Relaxed structures: Al0.125Ga0.875As/In0.1875Ga0.8125As0.5P0.5 on GaAs(001)

Each layer is strained to the substrate's lattice, and an alloy is one quasirandom cell.

A superlattice of the two layers (Al4As36Ga40In4P12), relaxed in r2SCAN:
96
Lattice="7.9917 0 0 0 7.9917 0 0 0 33.7528" pbc="T T T"
Ga 4 0.043 0.693
Al 7.984 0.003 0.653
Ga 3.992 3.949 0.744
Ga 0.004 3.989 0.674
As 1.985 0.01 2.087
As 6.005 0.009 2.096
As 1.982 3.984 2.122
As 6.011 3.984 2.117
Ga 1.987 1.99 3.53
Al 6.005 1.991 3.528
Ga 1.997 6 3.51
Ga 5.995 5.996 3.51
As 3.997 1.996 4.929
As 7.99 1.993 4.949
As 0.001 5.997 4.93
As 3.996 5.995 4.926
Ga 3.995 -0.001 6.347
Ga 3.994 3.996 6.344
Ga 0.002 3.999 6.35
Ga 0.002 7.987 6.354
As 2 3.998 7.765
As 5.993 3.997 7.765
As 1.998 7.989 7.763
As 5.995 7.99 7.763
Ga 1.996 1.997 9.178
Ga 5.997 1.996 9.18
Ga 1.996 5.995 9.179
Ga 5.997 5.996 9.181
As 0.002 1.993 10.604
As 3.995 1.988 10.588
As 0.004 5.998 10.603
As 3.995 6.005 10.584
Ga 0 3.997 12.014
Ga 3.998 4 11.972
Al 0.005 7.989 12.028
Ga 3.993 7.989 12.022
As 5.995 -0.001 13.438
As 2.026 4 13.403
As 5.969 3.995 13.405
As 2.001 7.989 13.457
Ga 2.031 2.025 14.844
Al 5.972 2.011 14.833
Ga 5.978 5.979 14.839
Ga 2.024 5.968 14.856
As 7.99 2.104 16.187
As 7.99 5.898 16.222
As 4.007 1.995 16.298
As 4.008 5.996 16.306
In 0.008 0.021 17.703
Ga 3.996 0.003 17.741
Ga 4.041 3.992 17.72
Ga 7.957 3.983 17.731
As 2.016 3.988 19.112
P 5.986 3.979 19.085
As 2.079 0.013 19.244
As 5.919 0.019 19.224
Ga 6.006 5.905 20.476
Ga 2.034 2.044 20.609
Ga 5.97 2.09 20.551
Ga 1.993 5.954 20.566
P 7.979 2.112 21.849
P 7.959 5.884 21.812
As 4.039 5.973 21.931
P 4.02 2.034 21.954
In 7.924 7.979 23.232
Ga 4.069 0.045 23.292
Ga 4.015 3.968 23.325
Ga 7.967 4.014 23.265
P 1.993 4.068 24.565
P 5.989 3.987 24.657
As 2.078 7.914 24.683
P 5.915 0.023 24.77
Ga 2.031 5.898 26.045
Ga 5.956 5.963 26.012
Ga 5.995 2.044 26.065
In 1.979 2.082 26.112
As 7.976 5.884 27.39
P 7.866 2.113 27.48
As 4.009 5.949 27.515
As 4.098 2.022 27.606
In 7.97 0.025 28.865
Ga 7.906 3.968 28.92
Ga 4.015 7.963 28.94
Ga 4.063 4.006 29.013
As 1.967 3.979 30.311
As 2.064 0.008 30.393
P 6.012 4.001 30.373
As 5.924 7.98 30.434
Ga 1.953 5.967 31.742
Ga 2.008 2.019 31.787
Ga 5.983 2.054 31.763
Ga 6.035 5.931 31.756
P 4 2.026 33.113
P 7.986 2.005 33.088
P 0.002 5.982 33.103
As 3.99 5.962 33.115
